Relaxed structures: Pnma BaSi2O5(100) on P-3m1 Sm2O2S(0001)

3 cells of BaSi2O5(100) on 8 of Sm2O2S(0001), with [010] along [11-20]; the film is strained by +1.6% and −1.9% in the plane and +0.4% along its normal. The learned potential PET-MAD placed the film on the substrate, for up to three pairs of terminations. DFT then relaxed up to 6 Å on each side of the interface, with the rest of the substrate held and the rest of the film rigid, and the same atoms of each slab alone.

The interface (18 Ba, 138 O, 24 S, 36 Si and 48 Sm atoms), relaxed in r2SCAN+rVV10:
264
Lattice="7.7838 0 0 0 13.482 0 0 0 53.76" pbc="T T F"
O -0.001 2.246 7.36
O 3.891 2.246 7.36
O 1.945 5.616 7.36
O 5.837 5.616 7.36
O -0.001 8.987 7.36
O 3.891 8.987 7.36
O 1.945 12.357 7.36
O 5.837 12.357 7.36
Sm 1.945 1.122 7.916
Sm 5.837 1.122 7.916
Sm 3.891 4.492 7.916
Sm 7.782 4.492 7.916
Sm 1.945 7.863 7.916
Sm 5.837 7.863 7.916
Sm 3.891 11.234 7.916
Sm 7.782 11.234 7.916
S 3.889 0.001 9.765
S 7.781 0.001 9.765
S 1.944 3.371 9.765
S 5.835 3.371 9.765
S 3.889 6.742 9.765
S 7.781 6.742 9.765
S 1.944 10.112 9.765
S 5.835 10.112 9.765
Sm 3.888 2.245 11.611
Sm 7.78 2.245 11.611
Sm 1.942 5.616 11.611
Sm 5.834 5.616 11.611
Sm 3.888 8.986 11.611
Sm 7.78 8.986 11.611
Sm 1.942 12.357 11.611
Sm 5.834 12.357 11.611
O 1.946 1.123 12.147
O 5.838 1.123 12.147
O 0 4.494 12.147
O 3.892 4.494 12.147
O 1.946 7.865 12.147
O 5.838 7.865 12.147
O 0 11.235 12.147
O 3.892 11.235 12.147
O 0 2.247 13.882
O 3.892 2.247 13.882
O 1.946 5.618 13.882
O 5.838 5.618 13.882
O 0 8.988 13.882
O 3.892 8.988 13.882
O 1.946 12.358 13.882
O 5.838 12.358 13.882
Sm 1.946 1.123 14.485
Sm 5.838 1.123 14.485
Sm 0 4.494 14.485
Sm 3.892 4.494 14.485
Sm 1.946 7.865 14.485
Sm 5.838 7.865 14.485
Sm 0 11.235 14.485
Sm 3.892 11.235 14.485
S 0 0 16.375
S 3.892 0 16.375
S 1.946 3.371 16.375
S 5.838 3.371 16.375
S 0 6.741 16.375
S 3.892 6.741 16.375
S 1.946 10.111 16.375
S 5.838 10.111 16.375
Sm 0 2.247 18.264
Sm 3.892 2.247 18.264
Sm 1.946 5.618 18.264
Sm 5.838 5.618 18.264
Sm 0 8.988 18.264
Sm 3.892 8.988 18.264
Sm 1.946 12.358 18.264
Sm 5.838 12.358 18.264
O 1.946 1.123 18.867
O 5.838 1.123 18.867
O 0 4.494 18.867
O 3.892 4.494 18.867
O 1.946 7.865 18.867
O 5.838 7.865 18.867
O 0 11.235 18.867
O 3.892 11.235 18.867
O 0 2.247 20.602
O 3.892 2.247 20.602
O 1.946 5.618 20.602
O 5.838 5.618 20.602
O 0 8.988 20.602
O 3.892 8.988 20.602
O 1.946 12.358 20.602
O 5.838 12.358 20.602
Sm 1.946 1.118 21.172
Sm 5.839 1.124 21.177
Sm 3.896 4.506 21.183
Sm 7.78 4.506 21.183
Sm 1.946 7.877 21.22
Sm 5.838 7.874 21.223
Sm 3.896 11.219 21.225
Sm 7.781 11.219 21.226
S 1.944 3.329 22.978
S 5.842 3.388 23.029
S 3.932 6.779 23.092
S 7.745 6.781 23.092
S 3.938 13.473 23.055
S 7.742 13.477 23.061
S 1.949 10.088 23.164
S 5.844 10.127 23.25
Sm 1.936 5.551 24.693
Sm 3.946 2.254 24.829
Sm 1.944 12.451 24.772
Sm 7.741 2.254 24.861
Sm 5.834 5.606 25.016
Sm 5.846 12.387 25.138
Sm 3.929 8.991 25.314
O 0.035 4.463 25.415
O 3.829 4.46 25.422
Sm 0.011 8.991 25.366
O 1.96 1.225 25.484
O 5.841 1.16 25.477
O 1.975 7.734 25.628
O 5.854 7.805 25.682
O 0.117 11.336 25.707
O 3.791 11.332 25.701
Ba 2.052 11.309 27.942
Ba 2.066 2.343 28.001
Ba 2.077 6.59 27.996
O 0.358 9.089 27.962
O 3.716 9.089 27.983
O 0.454 0.332 28.272
O 3.659 0.314 28.265
O 0.434 4.685 28.37
O 3.735 4.694 28.366
O 5.943 8.105 29.121
O 5.951 12.732 29.237
Si 4.431 8.637 29.343
Si 7.456 8.634 29.337
O 5.966 3.607 29.475
Si 4.421 13.22 29.515
Si 7.477 13.229 29.518
Si 4.445 4.154 29.655
Si 7.487 4.155 29.653
O 0.542 7.389 29.978
O 3.58 7.385 29.992
O 0.556 11.919 30.021
O 3.56 11.908 30.016
O 0.607 2.895 30.195
O 3.537 2.894 30.192
O 4.488 9.644 30.634
O 7.412 9.647 30.623
O 4.484 0.621 30.902
O 7.416 0.629 30.906
O 7.423 5.164 30.949
O 4.494 5.159 30.955
Si 0.505 6.488 31.349
Si 0.496 10.87 31.271
Si 3.618 10.868 31.274
Si 3.625 6.48 31.357
Si 0.508 1.886 31.462
Si 3.62 1.884 31.46
O 2.057 10.365 31.463
O 2.063 6.013 31.585
O 2.064 1.401 31.742
O 4.238 11.377 32.635
O 7.658 11.375 32.632
O 4.226 7.095 32.679
O 7.687 7.11 32.667
O 4.284 2.437 32.783
O 7.631 2.445 32.783
Ba 5.956 0.066 33.25
Ba 5.956 4.559 33.25
Ba 5.956 9.053 33.25
Ba 2.062 2.592 34.437
Ba 2.062 7.086 34.437
Ba 2.062 11.58 34.437
O 3.747 0.143 35.009
O 0.354 0.162 34.992
O 3.747 4.637 35.009
O 0.354 4.656 34.992
O 0.354 9.15 34.992
O 3.747 9.131 35.009
O 5.951 1.194 36.044
O 5.951 5.688 36.044
O 5.951 10.182 36.044
Si 4.4 0.728 36.325
Si 7.504 0.73 36.322
Si 4.4 5.221 36.325
Si 7.504 5.224 36.322
Si 4.4 9.716 36.325
Si 7.504 9.718 36.322
O 0.569 2.038 36.809
O 3.547 2.031 36.817
O 0.569 6.532 36.809
O 3.547 6.525 36.817
O 0.569 11.026 36.809
O 3.547 11.019 36.817
O 4.462 4.283 37.663
O 7.442 4.281 37.656
O 4.462 8.777 37.663
O 7.442 8.775 37.656
O 4.462 13.271 37.663
O 7.442 13.269 37.656
Si 0.509 2.975 38.148
Si 0.509 7.469 38.148
Si 0.509 11.963 38.148
Si 3.613 2.975 38.151
Si 3.613 7.469 38.151
Si 3.613 11.963 38.151
O 2.06 3.437 38.432
O 2.06 7.931 38.432
O 2.06 12.425 38.432
O 4.248 2.407 39.48
O 7.637 2.393 39.464
O 4.248 6.901 39.48
O 7.637 6.887 39.464
O 4.248 11.395 39.48
O 7.637 11.381 39.464
Ba 5.955 0.342 40.036
Ba 5.955 4.836 40.036
Ba 5.955 9.33 40.036
Ba 2.063 2.314 41.225
Ba 2.063 6.808 41.225
Ba 2.063 11.302 41.225
O 3.771 0.247 41.781
O 0.382 0.262 41.795
O 3.771 4.741 41.781
O 0.382 4.756 41.795
O 0.382 9.25 41.795
O 3.771 9.235 41.781
O 5.967 3.724 42.846
O 5.967 8.218 42.846
O 5.967 12.712 42.846
Si 4.4 4.165 43.106
Si 7.529 4.173 43.114
Si 4.4 8.659 43.106
Si 7.529 8.667 43.114
Si 4.4 13.153 43.106
Si 7.529 13.161 43.114
O 0.589 2.869 43.614
O 3.559 2.858 43.603
O 0.589 7.363 43.614
O 3.559 7.352 43.603
O 3.559 11.846 43.603
O 0.589 11.857 43.614
O 4.432 0.611 44.443
O 7.489 0.621 44.449
O 4.432 5.105 44.443
O 7.489 5.115 44.449
O 4.432 9.599 44.443
O 7.488 9.609 44.449
Si 3.611 1.944 44.968
Si 0.533 1.95 44.976
Si 0.533 6.444 44.976
Si 3.611 6.438 44.968
Si 0.533 10.938 44.976
Si 3.611 10.932 44.968
O 2.072 1.497 45.242
O 2.072 5.991 45.242
O 2.072 10.485 45.242
O 4.402 2.479 46.222
O 7.525 2.484 46.231
O 4.402 6.973 46.222
O 7.525 6.978 46.231
O 4.402 11.467 46.222
O 7.525 11.472 46.231
Ba 5.961 0.041 46.563
Ba 5.961 4.535 46.563
Ba 5.961 9.029 46.563

The strained slab of Pnma BaSi2O5(100) alone (18 Ba, 90 O and 36 Si atoms), relaxed in r2SCAN+rVV10:
144
Lattice="7.7838 0 0 0 13.482 0 0 0 32" pbc="T T F"
Ba 2.075 2.302 6.687
Ba 2.075 6.796 6.687
Ba 2.075 11.29 6.687
O 0.512 0.249 7.015
O 3.635 0.247 7.017
O 0.512 4.743 7.015
O 3.635 4.741 7.017
O 0.512 9.237 7.015
O 3.635 9.235 7.017
O 5.966 3.743 7.992
O 5.966 8.237 7.992
O 5.966 12.731 7.992
Si 4.43 4.201 8.271
Si 7.503 4.202 8.27
Si 4.43 8.695 8.271
Si 7.503 8.696 8.269
Si 4.43 13.189 8.271
Si 7.503 13.191 8.269
O 0.552 2.876 8.793
O 3.598 2.873 8.795
O 0.552 7.369 8.793
O 3.598 7.367 8.795
O 0.552 11.863 8.793
O 3.598 11.861 8.795
O 4.483 0.625 9.632
O 7.448 0.627 9.629
O 4.483 5.119 9.632
O 7.448 5.121 9.629
O 4.484 9.613 9.632
O 7.448 9.615 9.629
Si 0.51 1.931 10.128
Si 3.638 1.928 10.13
Si 0.51 6.425 10.128
Si 3.638 6.422 10.13
Si 0.51 10.918 10.128
Si 3.638 10.916 10.13
O 2.074 1.477 10.387
O 2.074 5.971 10.386
O 2.074 10.465 10.386
O 7.656 2.511 11.449
O 7.656 7.005 11.449
O 7.656 11.499 11.449
O 4.275 2.506 11.454
O 4.275 7 11.454
O 4.275 11.494 11.454
Ba 5.966 0.087 12.01
Ba 5.966 4.58 12.01
Ba 5.966 9.075 12.01
Ba 2.072 2.613 13.197
Ba 2.072 7.107 13.197
Ba 2.072 11.601 13.197
O 0.365 0.183 13.752
O 3.757 0.164 13.769
O 0.365 4.677 13.752
O 3.757 4.658 13.769
O 0.365 9.171 13.752
O 3.757 9.152 13.769
O 5.961 1.215 14.804
O 5.961 5.709 14.804
O 5.961 10.203 14.804
Si 4.41 0.749 15.085
Si 7.514 0.751 15.082
Si 4.41 5.242 15.085
Si 7.514 5.245 15.082
Si 4.41 9.736 15.085
Si 7.514 9.739 15.082
O 0.58 2.059 15.569
O 3.557 2.052 15.577
O 3.557 6.546 15.577
O 0.58 6.553 15.569
O 0.58 11.047 15.569
O 3.557 11.04 15.577
O 4.473 4.304 16.423
O 7.452 4.302 16.416
O 4.473 8.798 16.423
O 7.452 8.796 16.416
O 4.473 13.292 16.423
O 7.452 13.29 16.416
Si 0.519 2.996 16.908
Si 3.623 2.996 16.912
Si 0.519 7.49 16.908
Si 3.623 7.49 16.912
Si 0.519 11.984 16.908
Si 3.623 11.984 16.912
O 2.071 3.458 17.192
O 2.071 7.952 17.192
O 2.071 12.446 17.192
O 4.259 2.428 18.24
O 7.647 2.414 18.224
O 4.259 6.922 18.24
O 7.647 6.908 18.224
O 4.259 11.416 18.24
O 7.647 11.402 18.224
Ba 5.966 0.363 18.796
Ba 5.966 4.857 18.796
Ba 5.966 9.351 18.796
Ba 2.074 2.335 19.985
Ba 2.074 6.829 19.985
Ba 2.074 11.323 19.985
O 3.782 0.268 20.541
O 3.782 4.762 20.541
O 3.782 9.256 20.541
O 0.393 0.283 20.556
O 0.393 4.777 20.556
O 0.393 9.271 20.556
O 5.977 3.745 21.606
O 5.977 8.239 21.606
O 5.977 12.733 21.606
Si 4.411 4.186 21.866
Si 7.54 4.194 21.874
Si 4.411 8.68 21.866
Si 7.54 8.688 21.874
Si 4.411 13.174 21.866
Si 7.54 13.182 21.874
O 0.599 2.89 22.374
O 3.57 2.879 22.363
O 0.599 7.384 22.374
O 3.57 7.373 22.363
O 0.599 11.878 22.374
O 3.57 11.867 22.363
O 4.443 0.632 23.203
O 7.499 0.642 23.209
O 4.443 5.126 23.203
O 7.499 5.136 23.209
O 4.443 9.62 23.203
O 7.499 9.63 23.209
Si 0.544 1.971 23.736
Si 3.621 1.965 23.728
Si 0.544 6.465 23.736
Si 3.621 6.458 23.728
Si 0.544 10.959 23.736
Si 3.621 10.953 23.728
O 2.082 1.518 24.002
O 2.082 6.012 24.002
O 2.082 10.506 24.002
O 4.412 2.5 24.982
O 7.536 2.505 24.992
O 4.412 6.994 24.982
O 7.536 6.999 24.992
O 4.412 11.488 24.982
O 7.536 11.493 24.992
Ba 5.971 0.062 25.323
Ba 5.971 4.556 25.323
Ba 5.971 9.05 25.323
